Relaxed surfaces of IrCoY2H12 (R-3m)

Miller indices refer to the conventional cell with roughly a = 4.4 Å, c = 22.8 Å. A slab's termination, or an adsorbate's site, needn't be the most stable one. Unless it was free, the lattice is the bulk crystal's, which may come from another functional.

A (10-14) slab (4 Co, 48 H, 4 Ir and 8 Y atoms), relaxed in r2SCAN:
64
Lattice="4.3709 0 0 0 9.1176 0 0 0 26.9148" pbc="T T F"
H 1.096 0.664 7.611
H 3.275 0.664 7.611
H 1.034 4.786 7.629
H 3.337 4.786 7.629
H 0 7.835 7.574
H 0 3.108 8.277
Ir 0 9.105 8.639
Co 0 4.563 8.712
Y 2.185 6.455 8.844
Y 2.185 2.229 8.964
H 0 6.041 8.993
H 0 1.318 9.634
H 1.185 8.394 9.559
H 3.186 8.394 9.559
H 1.121 4.351 9.728
H 3.249 4.351 9.728
H 1.06 6.625 10.845
H 3.311 6.625 10.845
H 2.185 0.746 10.873
H 1.014 2.725 10.991
H 3.357 2.725 10.991
Y 0 8.766 11.616
H 2.185 5.117 11.848
Ir 2.185 2.031 11.919
Y 0 4.579 11.944
Co 2.185 6.63 11.855
H 2.185 8.126 11.923
H 1.026 1.353 12.864
H 3.345 1.353 12.864
H 1.121 6.665 12.916
H 3.25 6.665 12.916
H 2.185 3.296 12.959
H 0 2.991 13.956
H 1.064 8.738 13.999
H 3.306 8.738 13.999
H 1.159 4.933 14.05
H 3.212 4.933 14.05
Y 2.185 1.708 14.971
Ir 0 4.255 14.996
H 0 7.277 14.992
H 0 1.169 15.067
Co 0 8.774 15.059
Y 2.185 6.638 15.299
H 1.172 3.561 15.924
H 3.199 3.561 15.924
H 0 5.54 16.042
H 1.126 8.779 16.07
H 3.245 8.779 16.07
H 1.064 1.935 17.187
H 3.307 1.935 17.187
H 2.185 4.968 17.281
H 1 7.01 17.356
H 3.37 7.01 17.356
H 2.185 0.246 17.922
Y 0 4.057 17.951
Y 0 8.949 18.071
Co 2.185 1.723 18.203
Ir 2.185 6.299 18.275
H 2.185 3.178 18.638
H 1.152 1.5 19.286
H 3.219 1.5 19.286
H 1.089 5.622 19.304
H 3.282 5.622 19.304
H 2.185 7.569 19.341
